Relaxed point defects in Cu2In2Te3S (C2)

Each is one defect in a periodic cell, named by the atoms that it adds and removes. Nearby atoms may have rearranged, and its site needn't be the most stable one. Unless it was free, the lattice is the bulk crystal's, which may come from another functional.

One interstitial Li atom (Cu12In12LiS6Te18, charge +1), relaxed in HSE06:
49
Lattice="4.0408 -9.0208 5.3941 4.0408 9.0208 5.3941 -5.3911 0 10.8094" pbc="T T T"
Te 1.223 -1.65 4.227
Te 1.299 4.4 4.172
Cu -0.735 0.026 4.501
Te 4.065 7.615 5.435
Cu 2.135 3 6.215
Cu 2.068 -3.001 6.272
Te 0.131 1.376 6.533
In 4.57 -6.243 7.4
In 4.646 5.754 7.459
In 4.659 -0.323 7.571
S 2.699 4.28 8.043
S 2.684 -7.722 8.098
S 2.677 -1.743 8.085
In 0.74 -6.239 8.714
In 0.759 -0.211 8.706
In 0.767 5.756 8.701
Te -1.432 -1.632 9.623
Te 5.29 1.384 9.628
Te -1.439 4.37 9.617
Cu -3.411 0.004 9.848
Cu 3.306 -2.976 9.903
Cu 3.298 3.027 9.858
Te 1.368 -4.475 10.782
Te 1.354 1.546 10.79
Te 1.334 7.56 10.765
Cu -0.599 -3.001 11.663
Cu 6.109 0.044 11.685
Cu -0.611 3.025 11.667
Te 4.164 -1.643 11.944
Te 4.142 4.358 11.927
Te -2.599 1.34 11.99
In 1.97 -6.256 12.846
In 1.961 -0.244 12.844
In 1.993 5.812 12.826
S 0.017 -7.721 13.473
S 0.026 -1.74 13.466
S -0.017 4.346 13.495
In -1.939 -6.264 14.086
In -1.929 -0.337 14.145
Li -1.914 2.936 14.089
In -1.913 5.954 14.123
Te 2.585 1.373 14.998
Cu 0.626 -3.008 15.273
Cu 0.609 3.03 15.287
Te -1.358 -4.461 16.154
Te -1.29 1.445 16.238
Cu 3.432 0.049 17.059
Te 1.45 -1.603 17.302
Te 1.456 4.38 17.334

One interstitial Li atom (Cu12In12LiS6Te18, atomic moments summing to 0.7 μB), relaxed in HSE06:
49
Lattice="4.0408 -9.0208 5.3941 4.0408 9.0208 5.3941 -5.3911 0 10.8094" pbc="T T T"
Te 1.334 4.324 4.057
Te 1.286 -1.626 4.254
Cu -0.737 -0.068 4.619
Te 4.004 1.521 5.42
Te 4.129 7.69 5.536
Cu 2.072 3.093 6.223
Cu 2.095 -2.994 6.305
Te 0.135 1.39 6.56
In 4.298 -6.545 7.435
In 4.641 -0.268 7.469
In 4.69 5.772 7.507
S 2.701 -1.732 8.106
S 2.726 4.303 8.064
S 2.342 -8.025 8.259
In 0.769 -0.228 8.72
In 0.821 5.81 8.708
In 0.617 -6.323 8.773
Te -1.421 -1.646 9.626
Te 5.328 1.359 9.616
Te -1.387 4.356 9.562
Cu 3.36 -3.116 9.813
Cu -3.332 0.07 9.904
Cu 3.361 3.035 9.864
Te 1.339 -4.497 10.763
Te 1.406 1.554 10.78
Te 1.326 7.502 10.854
Cu -0.603 -3.003 11.687
Cu 6.008 -0.061 11.675
Cu -0.556 3.032 11.671
Te 4.075 -1.744 11.897
Te -2.556 1.41 11.976
Te 4.183 4.33 11.975
In 1.925 -6.295 12.816
In 1.957 -0.254 12.837
In 1.973 5.717 12.893
S 0.001 -7.756 13.484
S 0.01 -1.709 13.47
S -0.024 4.314 13.512
In -1.915 -6.24 14.115
In -1.917 -0.214 14.114
In -1.848 5.896 14.351
Te 2.465 1.306 15.054
Cu 0.677 -2.986 15.247
Cu 0.548 3.013 15.304
Te -1.313 -4.431 16.151
Cu 3.404 -0.012 17.081
Te 1.453 4.363 17.331
Li 1.171 -4.663 17.419
Te 1.462 -1.704 17.421

One interstitial Li atom (Cu12In12LiS6Te18, charge -1), loosely relaxed in HSE06:
49
Lattice="4.0408 -9.0208 5.3941 4.0408 9.0208 5.3941 -5.3911 0 10.8094" pbc="T T T"
Te 1.316 4.231 3.954
Te 1.314 -1.576 4.244
Cu -0.7 -0.035 4.641
Te 3.953 1.53 5.447
Cu 2.05 3.186 6.211
Cu 2.139 -2.964 6.288
Te 0.203 -4.692 6.622
Te 0.149 1.429 6.574
In 3.968 -6.846 7.276
In 4.681 -0.245 7.469
In 4.712 5.821 7.508
S 2.727 -1.707 8.102
S 2.751 4.349 8.065
In 0.799 -0.202 8.726
In 0.838 5.86 8.718
In 0.586 -6.379 8.808
Te -1.391 -1.636 9.623
Te 5.382 1.393 9.62
Te -1.36 4.395 9.588
Cu 3.38 -3.179 9.747
Cu -3.297 0.088 9.885
Cu 3.425 3.089 9.865
Te 1.345 -4.512 10.749
Te 1.477 1.595 10.758
Te 1.349 7.477 10.918
Cu -0.577 -2.99 11.684
Cu 6.01 -0.08 11.658
Cu -0.511 3.041 11.682
Te 4.058 -1.809 11.848
Te -2.493 1.425 11.937
In 1.941 -6.254 12.846
In 2.026 -0.216 12.819
In 1.988 5.671 12.928
S 0.058 -1.647 13.424
S 0.012 -7.72 13.481
S -0.029 4.308 13.545
S 5.947 0.63 13.822
In -1.88 -0.162 14.07
In -1.863 -6.159 14.162
In -1.909 5.85 14.372
Te 2.379 1.311 15.091
Cu 0.718 -2.911 15.199
Cu 0.489 3.022 15.359
Te -1.24 -4.311 16.104
Te -1.245 7.699 16.315
Cu 3.41 -0.004 17.092
Te 1.464 4.389 17.337
Te 1.484 -1.709 17.436
Li 1.056 -4.827 17.468
